Relaxed structures: Pt3Cr on amorphous HfO2

The learned potential PET-MAD made the oxide and the electrode by melting and quenching. DFT then relaxed the atoms toward forces of 0.1 eV/Å.

A periodic stack of oxide and electrode (Cr21Hf42O84Pt64), relaxed in r2SCAN:
211
Lattice="10.5 0 0 0 10.5 0 0 0 27.071" pbc="T T T"
O 8.898 3.283 0.103
Hf 3.891 5.85 0.091
Hf 5.411 0.312 0.324
O 1.274 2.343 0.797
O 6.938 9.348 0.834
Hf 6.861 7.188 0.919
O 0.132 7.888 1.134
O 9.009 0.963 1.53
O 0.64 4.867 1.501
O 5.525 5.794 1.484
O 3.346 4.409 1.586
O 3.173 6.999 1.67
O 4.557 9.65 1.784
Hf 10.315 9.809 1.861
O 1.791 9.903 1.87
O 5.978 1.308 2.077
O 8.478 6.604 2.178
Hf 1.869 3.389 2.496
Hf 10.442 6.38 2.539
Hf 3.094 8.762 2.822
O 6.412 7.779 2.862
Hf 6.674 9.772 2.911
Hf 4.223 5.584 3.055
O 8.794 9.056 3.102
Hf 9.018 2.027 3.321
O 2.827 1.81 3.41
O 10.46 0.441 3.612
Hf 4.835 1.858 3.608
O 0.152 3.257 3.559
O 1.214 7.563 3.634
O 5.207 3.908 3.733
O 2.585 4.709 4.112
O 7.714 0.728 4.165
O 7.919 3.497 4.198
Hf 7.972 7.199 4.168
O 4.068 7.276 4.194
O 5.136 10.449 4.197
O 9.502 5.7 4.288
O 2.401 9.646 4.647
Hf 1.407 1.001 5.01
O 7.153 8.944 5.007
O 6.454 6.136 5.13
Hf 9.126 9.993 5.159
O 9.644 8.036 5.342
O 9.836 1.947 5.441
O 5.665 2.073 5.525
Hf 6.35 4.011 5.478
Hf 9.553 4 5.507
Hf 1.194 8.2 5.548
Hf 6.147 0.065 6.033
O 2.294 2.477 5.996
Hf 4.798 7.097 6.076
O 0.479 10.072 6.12
Hf 2.5 4.41 6.179
O 0.584 4.859 6.448
O 2.672 6.876 6.417
O 4.871 9.034 6.423
O 4.612 4.835 6.466
O 7.933 4.223 6.779
O 8.069 10.432 6.807
Cr 5.195 4.72 8.331
Cr 2.433 7.518 8.299
Pt 4.217 9.497 8.35
Cr 7.044 4.566 8.513
Pt 0.271 5.609 8.538
Pt 5.979 1.039 8.618
Cr 8.183 10.055 8.587
Pt 10.466 8.247 8.694
Pt 2.41 1.352 8.816
Pt 2.508 4.248 8.922
Pt 5.165 7.061 8.941
Pt 7.923 7.144 8.921
Pt 0.305 2.91 9.371
Pt 10.488 0.31 9.488
Cr 6.607 9.255 9.493
Pt 8.409 1.836 9.588
Pt 4.431 2.82 9.791
Cr 2.309 6.675 9.894
Pt 2.071 9.333 9.938
Pt 8.912 4.517 10.214
Pt 4.178 0.229 10.622
Pt 8.836 8.999 10.826
Pt 4.165 5.279 10.916
Pt 10.421 6.641 10.913
Pt 6.685 3.21 10.987
Pt 6.803 5.944 10.997
Pt 6.794 0.464 11.319
Pt 4.181 8.007 11.304
Pt 1.95 1.627 11.499
Pt 1.609 4.49 11.592
Cr 10.11 2.49 11.84
Pt 0.804 9.229 12.257
Pt 4.431 2.208 12.448
Pt 6.776 8.247 12.408
Pt 9.67 4.821 12.797
Pt 2.147 6.875 12.783
Pt 8.838 0.214 12.924
Cr 5.252 6.372 12.977
Pt 4.786 10.047 13.052
Pt 6.915 4.526 13.244
Pt 9.389 7.604 13.189
Cr 0.602 0.956 13.401
Cr 1.162 3.033 13.527
Pt 3.671 4.49 13.459
Pt 6.673 1.857 13.724
Pt 9.181 2.632 14.231
Pt 2.577 9.048 14.346
Pt 3.006 1.184 14.53
Pt 0.499 5.963 14.768
Pt 5.235 8.166 14.81
Pt 7.751 8.851 14.897
Pt 8.27 6.026 15.029
Pt 10.276 9.705 15.002
Cr 5.531 0.317 15.268
Pt 5.609 5.489 15.323
Pt 3.139 6.467 15.416
Pt 4.863 2.908 15.502
Pt 2.262 3.937 15.657
Pt 0.699 1.768 15.798
Cr 7.323 3.393 15.776
Pt 8.027 0.809 15.886
Pt 9.704 4.278 16.428
Pt 1.14 7.958 16.392
Cr 1.945 10.31 16.562
Cr 3.815 8.907 16.653
Cr 4.064 0.671 16.872
Pt 6.798 7.303 16.993
Cr 9.54 6.714 17.075
Cr 1.441 5.571 17.386
Pt 8.88 9.102 17.443
Pt 6.271 9.887 17.42
Pt 6.075 2.189 17.808
Pt 7.019 4.735 17.808
Pt 8.71 2.407 17.932
Pt 3.288 2.754 17.894
Pt 4.202 5.247 17.856
Pt 0.101 0.405 18.216
Cr 2.858 7.29 18.164
Pt 0.792 3.024 18.277
Cr 10.314 5.352 18.715
Pt 2.508 9.704 18.812
Pt 0.433 7.943 18.941
Cr 5.342 7.09 19.046
Pt 8.278 7.114 19.201
Cr 4.893 8.853 19.192
O 5.93 1.953 20.057
Hf 4.514 3.341 20.137
O 8.495 0.088 20.408
O 0.241 5.215 20.597
O 5.735 9.318 20.792
Hf 1.43 3.561 20.903
O 3.119 4.744 20.895
O 5.129 6.858 20.917
Hf 10.32 0.176 21.073
Hf 6.762 0.538 21.135
O 7.653 6.602 21.149
O 3.145 2.216 21.248
O 0.056 2.16 21.427
O 1.824 10.166 21.589
O 5.586 4.27 21.726
Hf 9.507 6.303 21.753
O 10.115 8.599 21.934
Hf 6.494 7.908 22.189
Hf 4.16 5.749 22.287
O 8.915 4.351 22.449
O 7.546 1.848 22.508
Hf 3.265 0.723 22.676
O 5.206 0.748 22.721
Hf 1.56 8.44 22.696
O 2.432 6.649 22.773
Hf 7.064 3.731 22.911
O 7.287 9.709 22.929
O 1.203 3.783 22.983
O 9.914 0.502 23.124
O 3.299 9.273 23.432
Hf 10 2.622 23.461
O 0.08 6.5 23.493
O 5.158 7.282 23.54
O 8.172 7.33 23.461
O 3.63 4.594 23.906
Hf 9.171 9.173 23.911
Hf 6.695 0.864 24.311
Hf 1.614 5.342 24.307
O 5.753 2.772 24.406
O 0.753 8.99 24.386
O 2.744 1.522 24.457
O 7.267 4.955 24.483
O 8.255 2.499 24.728
O 10.134 4.323 24.843
Hf 8.975 6.15 25.017
Hf 4.178 8.432 25.107
O 8.276 10.415 25.228
Hf 3.935 3.107 25.27
O 5.381 10.078 25.402
O 0.255 1.964 25.526
O 2.735 6.922 25.617
O 9.352 8.034 25.662
O 2.302 4.197 26.015
Hf 7.105 3.813 26.135
O 0.412 6.08 26.131
O 2.631 9.45 26.214
Hf 0.862 8.11 26.304
Hf 1.894 0.857 26.409
O 6.822 1.62 26.545
O 5.111 4.264 26.467
O 5.21 7.351 26.543
Hf 9.004 1.258 26.55
O 7.817 5.775 26.722
O 3.808 1.555 26.829
Hf 0.323 3.925 26.769
O 0.097 10.249 26.887

A periodic stack of oxide and electrode (Cr21Hf42O84Pt64), relaxed in r2SCAN:
211
Lattice="10.5 0 0 0 10.5 0 0 0 26.4352" pbc="T T T"
O 0.822 0.968 0.03
O 9.899 6.985 0.022
O 6.5 9.112 0.108
Hf 7.791 0.092 0.189
Hf 5.205 2.864 0.249
O 4.574 0.897 0.462
O 7.096 1.97 0.495
O 9.377 9.313 0.629
O 3.813 8.736 0.714
Hf 2.497 7.174 0.759
O 1.213 5.227 0.925
O 7.301 6.749 1.39
O 4.1 6.246 1.488
Hf 5.521 7.851 1.477
O 3.745 3.07 1.653
O 2.413 0.326 1.821
O 9.636 2.919 1.829
O 6.088 3.962 1.82
Hf 0.365 1.034 2.025
Hf 9.932 7.945 2.119
O 8.504 0.628 2.244
O 1.412 7.835 2.205
Hf 7.608 2.61 2.43
O 9.509 5.934 2.518
O 6.055 9.531 2.5
Hf 4.328 0.302 2.612
Hf 0.36 4.339 2.616
Hf 4.25 4.6 2.694
O 0.227 9.857 3.094
O 1.227 2.4 3.197
O 6.266 1.405 3.372
O 3.709 9.015 3.366
O 2.223 4.75 3.499
Hf 7.662 6.167 3.46
O 5.703 6.885 3.472
O 8.367 8.264 3.548
O 7.795 4.171 3.776
Hf 7.403 10.232 3.864
Hf 1.755 8.918 4.237
O 3.614 1.063 4.317
O 0.257 7.428 4.292
O 4.509 3.862 4.473
O 10.439 4.493 4.719
Hf 2.531 2.745 4.812
O 2.753 7.139 4.753
O 8.905 2.012 4.985
Hf 4.62 7.9 4.998
O 5.81 9.679 5.193
Hf 1.407 5.777 5.31
O 8.34 6.259 5.344
O 8.481 9.903 5.581
Hf 8.6 3.894 5.659
Hf 9.384 8.048 5.65
O 0.48 9.522 5.775
O 1.22 1.773 5.932
O 3.273 9.345 5.912
O 2.586 4.442 6.138
O 5.015 6.336 6.134
Hf 9.996 0.779 6.213
O 6.687 3.809 6.249
Hf 4.495 0.307 6.261
Hf 4.745 4.396 6.423
O 4.015 2.276 6.453
O 0.364 6.855 6.746
Pt 7.217 0.676 8.003
Pt 1.349 1.873 8.291
Pt 9.255 2.511 8.326
Pt 6.66 3.267 8.373
Cr 10.42 6.704 8.435
Pt 4.136 2.314 8.624
Pt 8.233 7.951 8.551
Pt 8.642 5.136 8.656
Pt 5.955 5.841 8.824
Pt 5.154 9.811 8.845
Pt 9.58 10.306 8.903
Pt 0.717 4.426 9.001
Pt 3.417 4.959 9.051
Pt 3.563 7.626 9.064
Pt 1.201 8.829 9.191
Pt 2.898 0.219 9.866
Cr 1.565 6.543 9.932
Cr 6.376 1.58 10.118
Cr 0.809 1.665 10.55
Cr 7.675 6.383 10.637
Pt 7.356 9.718 10.561
Cr 5.065 4.071 10.711
Pt 5.59 7.706 10.682
Pt 9.8 7.712 10.814
Cr 4.341 2.081 11.011
Pt 7.54 3.819 10.969
Pt 8.808 1.406 11.075
Cr 0.558 10.275 11.161
Pt 2.355 3.671 11.255
Pt 10.197 3.702 11.522
Pt 2.575 8.625 11.686
Pt 3.655 5.999 11.834
Pt 4.946 10.27 11.758
Pt 0.879 5.972 12.137
Pt 2.52 1.095 12.41
Cr 8.84 5.759 12.379
Pt 6.24 5.465 12.616
Pt 6.471 1.787 12.684
Pt 7.449 7.919 12.68
Pt 9.185 9.95 12.823
Pt 4.183 3.224 13.232
Pt 4.837 7.995 13.298
Pt 0.073 1.817 13.445
Pt 8.496 3.642 13.67
Cr 6.416 10.055 13.748
Pt 10.024 7.562 13.787
Pt 1.206 9.753 13.866
Pt 1.746 4.236 14.028
Pt 2.191 7.236 14.086
Pt 4.259 5.604 14.533
Pt 3.862 10.109 14.514
Pt 8.156 1.081 14.782
Pt 8.064 6.099 14.93
Pt 2.382 1.79 15.034
Pt 6.217 3.726 15.033
Pt 8.151 8.824 15.133
Cr 4.811 1.776 15.385
Cr 10.399 3.32 15.688
Pt 0.28 5.96 15.754
Pt 0.153 0.655 15.945
Cr 3.6 3.697 15.883
Pt 4.625 7.834 15.927
Cr 8.692 3.852 16.182
Cr 6.037 5.879 16.228
Pt 6.024 10.152 16.25
Pt 1.54 8.481 16.359
Pt 2.68 6.16 17.006
Cr 2.526 0.296 17.083
Pt 7.108 2.043 17.051
Cr 9.685 8.001 17.267
Pt 7.117 7.881 17.466
Pt 8.503 10.225 17.462
Pt 0.947 4.28 17.72
Pt 4.624 1.438 17.857
Cr 1.834 1.831 17.901
Pt 9.008 5.74 17.855
Pt 9.753 2.089 17.988
Pt 3.882 4.007 18.129
Pt 6.626 4.384 18.066
Pt 4.178 9.169 18.187
Pt 5.038 6.526 18.327
Pt 0.463 9.704 18.5
Cr 1.996 7.746 18.841
Cr 8.912 8.148 19.295
Hf 7.539 1.014 19.683
O 1.922 1.987 19.812
O 5.474 1.52 19.907
O 8.735 2.71 20.001
O 7.667 9.518 20.147
O 2.025 6.404 20.285
Hf 3.499 0.755 20.43
O 4.414 3.982 20.448
Hf 8.455 4.857 20.386
O 4.508 7.015 20.549
Cr 2.938 8.249 20.463
Hf 6.013 8.385 20.521
O 10.482 4.456 20.716
O 7.48 6.842 20.723
O 1.908 10.013 20.739
Hf 0.231 2.407 20.822
O 4.381 9.538 21.042
O 9.88 7.71 21.083
O 9.735 0.722 21.459
Hf 3.689 5.468 21.464
O 6.995 1.118 21.628
Hf 5.613 2.735 21.725
O 7.148 4.078 21.669
Hf 0.235 9.489 21.8
Hf 0.59 6.103 21.881
O 1.82 7.94 22.128
O 3.832 1.795 22.155
O 9.127 5.53 22.441
O 1.187 2.205 22.587
O 2.048 4.875 22.586
O 6.379 8.457 22.587
Hf 8.118 7.369 22.656
O 4.572 4.233 22.94
O 9 9.234 23.013
Hf 8.036 0.8 23.264
O 4.079 6.825 23.263
O 6.57 2.479 23.638
O 9.187 2.452 23.618
Hf 2.84 3.026 23.597
Hf 7.798 4.048 23.728
O 6.881 5.946 23.714
O 0.849 9.895 23.75
O 0.401 6.952 23.96
Hf 2.496 7.956 24.016
Hf 0.439 1.544 24.529
O 6.761 0.037 24.606
Hf 4.837 5.456 24.631
Hf 5.807 8.795 24.583
O 3.881 9.338 24.563
O 2.582 1.361 24.704
O 1.05 3.526 24.833
O 8.1 7.858 24.785
O 9.229 0.322 25.081
Hf 10.01 8.758 25.127
O 9.056 4.836 25.229
O 3.941 3.736 25.31
O 2.609 6.279 25.299
Hf 0.526 5.359 25.477
O 6.46 4.451 25.573
O 5.611 7.013 25.749
Hf 7.725 6.234 25.938
O 1.573 8.668 25.858
Hf 2.808 0.011 26.259

A periodic stack of oxide and electrode (Cr21Hf42O84Pt64), relaxed in r2SCAN:
211
Lattice="10.5 0 0 0 10.5 0 0 0 26.2635" pbc="T T T"
Hf 3.017 0.144 0.166
O 1.196 1.105 0.228
O 6.202 1.355 0.333
Hf 1.166 5.071 0.321
Hf 6.674 9.925 0.678
O 10.181 6.82 0.965
O 8.107 2.872 1.187
O 7.475 5.87 1.179
Hf 10.059 1.646 1.345
O 10.344 3.987 1.315
O 2.138 6.672 1.252
O 2.778 4.321 1.543
O 4.71 6.692 1.46
O 7.832 8.374 1.498
O 5.058 3.38 1.607
O 2.87 9.234 1.746
O 3.72 1.096 1.851
Hf 0.873 8.309 1.9
O 10.316 10.137 2.051
Hf 6.479 2.12 2.271
Hf 8.637 4.668 2.257
O 5.496 9.193 2.263
O 7.47 0.374 2.382
Hf 6.372 7.324 2.535
O 1.331 2.097 2.552
Hf 3.325 2.834 2.845
Hf 3.243 6.093 3.015
Hf 4.051 10.119 3.307
O 9.489 1.685 3.443
O 1.96 7.581 3.534
O 7.491 3.434 3.582
Hf 8.815 9.947 3.615
O 9.819 5.438 3.693
O 7.28 5.879 3.691
O 10.028 8.186 3.668
O 5.164 1.412 3.826
O 4.532 4.263 4.039
O 4.787 7.048 4.036
O 7.524 8.416 4.143
O 2.245 10.174 4.289
Hf 0.948 1.348 4.353
O 2.104 4.956 4.353
O 2.639 2.39 4.692
Hf 8.68 6.92 4.911
O 10.31 10.267 5.056
O 7.725 0.682 5.164
Hf 8.543 2.563 5.152
Hf 6.297 4.788 5.161
Hf 1.116 8.605 5.173
O 4.979 9.665 5.171
O 0.027 2.835 5.506
Hf 0.344 4.883 5.458
O 8.658 4.755 5.819
O 0.104 6.882 5.828
Hf 5.77 0.971 5.903
O 6.673 2.972 5.922
Hf 3.326 3.94 5.9
Hf 4.88 7.8 5.971
O 2.89 7.871 5.978
O 6.804 6.699 6.098
O 4.693 5.377 6.329
O 4.305 2.243 6.457
O 1.752 4.646 6.913
Pt 8.042 10.4 7.427
Pt 9.417 7.994 7.624
Pt 0.462 10.358 7.832
Cr 7.293 6.745 7.94
Pt 2.353 8.426 7.923
Pt 9.374 5.22 8.307
Pt 5.259 10.343 8.414
Pt 1.602 2.196 8.524
Pt 4.339 2.379 8.484
Pt 6.969 2.136 8.581
Pt 4.415 5.071 8.648
Cr 2.86 0.13 8.664
Pt 4.818 7.678 8.654
Pt 9.536 1.986 8.85
Cr 7.164 8.457 8.79
Pt 1.628 4.785 9.038
Pt 6.975 4.699 9.3
Pt 8.962 9.966 9.825
Pt 0.608 8.415 9.948
Cr 10.471 6.278 10.255
Pt 2.776 6.964 10.311
Pt 9.333 3.938 10.581
Pt 8.198 7.098 10.63
Pt 6.746 0.628 10.727
Pt 3.094 1.863 10.727
Pt 3.233 9.567 10.739
Pt 0.845 0.569 10.806
Cr 3.452 4.491 10.772
Pt 5.507 3.086 10.893
Pt 5.494 6.021 11.083
Pt 5.889 8.668 11.066
Cr 9.114 1.456 11.373
Pt 1.216 4.699 11.696
Cr 9.334 9.037 12.038
Pt 7.586 3.359 12.454
Pt 4.854 0.936 12.63
Pt 1.288 8.819 12.574
Cr 2.394 0.541 12.814
Pt 3.31 6.162 12.802
Pt 10.139 6.647 12.848
Pt 7.553 5.985 12.943
Pt 3.294 3.235 12.991
Cr 10.299 0.428 13.13
Pt 10.085 3.022 13.08
Cr 5.424 4.615 13.156
Pt 4.062 8.828 13.15
Pt 7.636 0.78 13.279
Pt 7.255 8.646 13.351
Cr 5.424 6.794 13.939
Cr 5.958 2.606 14.168
Pt 1.341 4.692 14.528
Pt 1.448 2.031 14.59
Pt 9.601 8.882 14.612
Pt 1.526 7.285 14.72
Cr 8.141 2.797 14.843
Pt 9.251 5.049 14.926
Pt 5.517 10.192 14.99
Pt 1.717 9.917 15.088
Pt 3.982 4.896 15.192
Pt 3.939 1.928 15.405
Pt 6.623 4.934 15.369
Pt 9.751 0.931 15.593
Pt 3.888 7.903 15.684
Pt 6.71 7.777 15.88
Cr 7.728 10.113 15.977
Pt 6.438 1.797 16.46
Pt 10.402 7.515 16.845
Pt 2.268 3.528 16.896
Cr 1.825 1.166 16.954
Pt 2.378 6.345 17.145
Pt 3.69 10.178 17.063
Pt 8.596 3.377 17.189
Cr 4.944 6.127 17.237
Pt 0.155 4.902 17.431
Pt 8.157 6.039 17.482
Cr 0.267 0.08 17.948
Pt 8.358 8.733 17.927
Pt 6.115 4.112 18.042
Pt 8.425 0.873 18.063
Cr 0.246 2.133 18.132
Pt 4.37 2.063 18.22
Cr 4.002 8.1 18.299
Cr 3.765 4.559 18.392
Cr 6.065 7.556 18.372
Pt 5.971 10.114 18.395
O 0.86 10.1 19.605
O 0.914 2.552 19.864
O 1.155 6.53 19.975
O 3.343 8.359 20.038
O 3.429 4.705 20.124
O 6.632 7.001 20.082
O 9.389 4.526 20.275
Hf 0.785 4.642 20.275
Hf 7.545 5.07 20.301
Hf 0.853 8.319 20.646
O 9.336 8.451 20.591
O 6.927 3.131 20.652
Hf 4.425 6.633 20.86
Hf 7.428 8.773 20.908
Hf 4.456 10.069 20.906
Hf 4.818 3.229 20.981
O 6.516 0.126 21.062
O 3.631 1.421 21.076
Hf 0.769 1.013 21.191
O 9.363 1.103 21.624
O 5.689 5.106 21.653
O 5.296 8.258 21.759
O 1.818 9.784 21.923
Hf 7.498 1.771 22.073
O 8.158 5.889 22.182
O 3.131 6.383 22.241
O 0.666 4.91 22.351
O 5.526 2.273 22.618
O 0.554 7.696 22.574
O 1.57 2.002 22.76
O 3.54 3.671 22.782
O 7.539 8.865 22.885
O 4.592 10.304 22.951
Hf 3.671 1.592 23.295
Hf 9.846 6.272 23.341
O 7.882 3.294 23.442
Hf 2.387 5.111 23.522
Hf 6.776 5.101 23.593
O 7.386 0.85 23.94
Hf 5.486 8.615 23.854
Hf 1.495 8.98 23.914
O 10.498 10.497 23.968
O 5.715 6.682 24.162
O 3.359 8.095 24.193
O 2.46 0.272 24.426
Hf 8.67 9.816 24.351
Hf 0.825 1.828 24.648
O 9.675 8.028 24.681
O 8.382 5.725 24.76
O 0.803 5.911 24.752
O 1.836 3.596 25.203
O 6.072 3.92 25.217
Hf 7.617 2.344 25.338
O 7.134 8.679 25.343
O 3.922 1.976 25.362
O 9.65 2.463 25.436
O 3.41 5.589 25.399
O 4.726 9.357 25.915
O 1.714 8.786 26.011
Hf 4.259 3.793 26.088
O 8.559 0.275 26.184
Hf 8.492 7.173 26.204
Hf 3.506 7.551 26.203

A periodic stack of oxide and electrode (Cr21Hf42O84Pt64), relaxed in r2SCAN:
211
Lattice="10.5 0 0 0 10.5 0 0 0 26.8062" pbc="T T T"
O 9.342 7.929 0.216
O 5.181 10.474 0.158
Hf 3.722 1.533 0.325
Hf 3.394 6.859 0.483
Hf 7.603 6.755 0.698
O 1.723 0.954 0.825
O 4.445 5.18 0.95
O 7.605 9.96 1.006
O 9.35 5.636 1.137
O 9.304 2.523 1.295
O 3.346 8.772 1.311
O 1.7 6.064 1.362
O 5.623 7.393 1.443
O 5.35 2.534 1.483
Hf 7.409 1.52 1.659
O 6.987 4.952 1.688
Hf 5.423 9.434 1.803
O 0.892 9.187 1.858
Hf 9.408 9.16 2.083
O 2.694 3.405 2.189
O 3.838 0.699 2.253
Hf 8.932 4.191 2.481
O 7.954 7.772 2.511
Hf 5.384 5.596 2.819
O 9.031 0.408 2.916
O 6.354 0.304 3.023
Hf 2.466 9.844 2.996
Hf 1.882 5.015 3.125
O 7.613 2.8 3.306
O 3.555 6.308 3.348
Hf 3.846 2.445 3.472
O 0.107 4.088 3.575
O 4.492 9.257 3.675
O 5.313 3.974 3.952
O 8.54 5.503 4.002
O 9.797 8.606 4.102
O 2.287 1.045 4.199
O 5.979 6.844 4.342
Hf 7.982 7.396 4.503
O 0.919 6.229 4.577
O 2.245 8.591 4.618
O 2.756 3.843 4.76
Hf 9.084 0.167 4.892
Hf 4.113 7.647 4.945
Hf 5.845 10.392 5.014
O 4.962 1.708 5.093
O 9.972 1.932 5.102
Hf 6.713 2.991 5.164
O 7.524 9.248 5.155
Hf 9.965 4.955 5.512
O 7.407 1.168 5.578
Hf 0.628 7.96 5.737
Hf 1.194 1.536 5.833
O 0.31 10.123 5.879
O 8.187 4.053 6.022
O 9.24 6.94 6.071
O 5.073 8.922 6.182
O 3.327 6.528 6.33
O 0.771 3.58 6.592
Hf 2.593 4.688 6.572
O 0.867 6.033 6.984
Pt 3.356 2.03 7.774
Pt 7.298 4.429 7.878
Pt 5.837 8.453 8.133
Pt 4.665 4.289 8.154
Pt 8.234 7.031 8.203
Pt 5.941 1.967 8.345
Pt 1.087 0.702 8.441
Pt 3.476 9.883 8.371
Cr 0.919 3.189 8.54
Pt 3.472 7 8.486
Pt 1.239 8.568 8.603
Cr 0.866 6.14 8.787
Pt 9.386 2.143 9.322
Cr 6.04 6.154 9.339
Pt 9.526 9.843 9.437
Pt 9.471 4.87 9.545
Pt 2.598 4.671 9.781
Cr 2.334 2.138 9.991
Cr 9.939 7.422 10.015
Pt 7.356 0.687 10.154
Pt 7.157 3.446 10.268
Pt 4.735 0.46 10.372
Pt 7.452 8.552 10.377
Cr 7.364 6.066 10.624
Pt 4.787 8.191 10.591
Cr 0.578 3.459 10.824
Pt 4.528 3.087 10.87
Pt 2.217 7.309 10.854
Pt 0.461 0.987 11.274
Cr 0.579 9.006 11.254
Pt 4.538 5.615 11.591
Pt 2.781 10.22 12.034
Pt 9.092 2.592 12.295
Pt 1.839 5.072 12.309
Pt 9.6 5.171 12.28
Pt 6.347 1.877 12.4
Pt 2.416 2.483 12.497
Pt 9.207 7.792 12.488
Cr 5.7 9.878 12.515
Pt 8.398 10.427 12.545
Pt 6.96 4.612 12.635
Pt 6.529 7.499 12.774
Pt 3.882 7.925 13.084
Cr 4.487 3.73 13.379
Pt 1.238 7.612 13.376
Pt 0.44 10.171 13.491
Pt 4.381 1.107 13.996
Cr 0.476 2.171 13.978
Cr 6.786 0.441 14.393
Pt 5.643 5.65 14.63
Pt 3.024 5.716 14.637
Pt 0.408 5.392 14.674
Pt 8.275 6.037 14.713
Pt 8.948 3.478 14.827
Pt 6.271 2.925 14.928
Pt 8.09 8.769 14.895
Pt 5.285 9.101 14.978
Pt 9.128 0.788 15.128
Pt 2.689 3.114 15.107
Pt 2.193 0.453 15.242
Cr 2.735 8.5 15.22
Pt 0.244 8.743 15.701
Pt 0.406 2.329 16.546
Pt 4.477 7.098 16.474
Cr 1.843 6.852 16.714
Cr 1.458 4.71 16.842
Cr 5.619 4.661 16.903
Cr 7.646 4.88 16.947
Pt 9.852 6.54 16.913
Pt 6.741 10.406 16.912
Pt 4.107 0.313 17.1
Pt 8.061 2.344 17.113
Pt 7.019 7.353 17.082
Cr 8.846 9.014 17.356
Pt 5.545 2.383 17.542
Cr 9.467 0.265 17.672
Pt 2.921 2.748 17.726
Pt 1.531 0.346 17.896
Pt 3.098 8.637 17.972
Pt 9.889 4.139 18.117
Pt 3.475 5.328 18.164
Pt 0.513 8.418 18.404
Cr 5.208 7.256 18.953
Cr 6.069 5.559 19.134
Pt 8.397 6.084 19.15
O 9.158 0.629 19.447
O 0.726 2.464 20.27
Hf 0.492 0.486 20.402
O 1.19 9.011 20.369
O 4.523 7.76 20.695
O 7.78 2.731 20.763
O 1.72 5.733 20.811
O 5.684 0.78 20.862
O 5.748 4.934 20.856
Hf 7.735 0.774 20.952
Hf 3.869 5.715 21.043
Hf 0.495 7.306 21.035
O 3.253 3.726 21.205
O 9.043 7.167 21.157
O 6.957 9.221 21.224
Hf 1.097 3.902 21.479
O 3.327 0.306 21.571
O 9.475 10.129 21.641
Hf 4.388 2.132 21.721
Hf 4.971 9.476 21.807
Hf 7.484 4.217 21.963
O 9.681 4.375 22.136
O 0.943 0.999 22.432
Hf 7.932 8.086 22.511
O 5.838 3.033 22.757
O 1.079 7.548 22.871
O 7.968 1.131 22.988
O 3.805 6.117 23.039
O 7.197 6.205 22.994
O 3.226 2.259 23.399
Hf 2.588 0.352 23.524
Hf 9.862 0.388 23.5
O 5.064 0.475 23.525
O 1.365 4.058 23.513
O 5.979 8.408 23.454
O 3.485 8.972 23.454
O 7.915 3.655 23.949
O 8.933 9.057 24.012
Hf 2.532 7.253 24.134
Hf 9.883 4.187 24.235
Hf 6.682 2.003 24.393
Hf 5.939 6.487 24.568
O 0.957 10.09 24.584
Hf 3.112 3.841 24.717
O 10.027 2.05 24.789
O 9.909 6.087 24.781
O 4.908 4.84 25.043
Hf 5.123 9.59 25.049
O 6.954 0.124 25.163
O 2.385 5.635 25.54
O 4.307 7.597 25.517
O 3.198 0.025 25.604
O 4.803 2.517 25.607
O 6.855 8.018 25.883
Hf 8.333 9.423 25.924
O 7.064 5.519 25.991
O 2.279 2.735 26.099
O 1.656 7.808 26.092
O 0.099 4.125 26.244
O 7.241 2.478 26.471
Hf 0.289 6.131 26.553
Hf 1.417 9.742 26.579
O 9.969 0.028 26.672
Hf 0.244 2.178 26.698
Hf 5.864 3.983 26.76
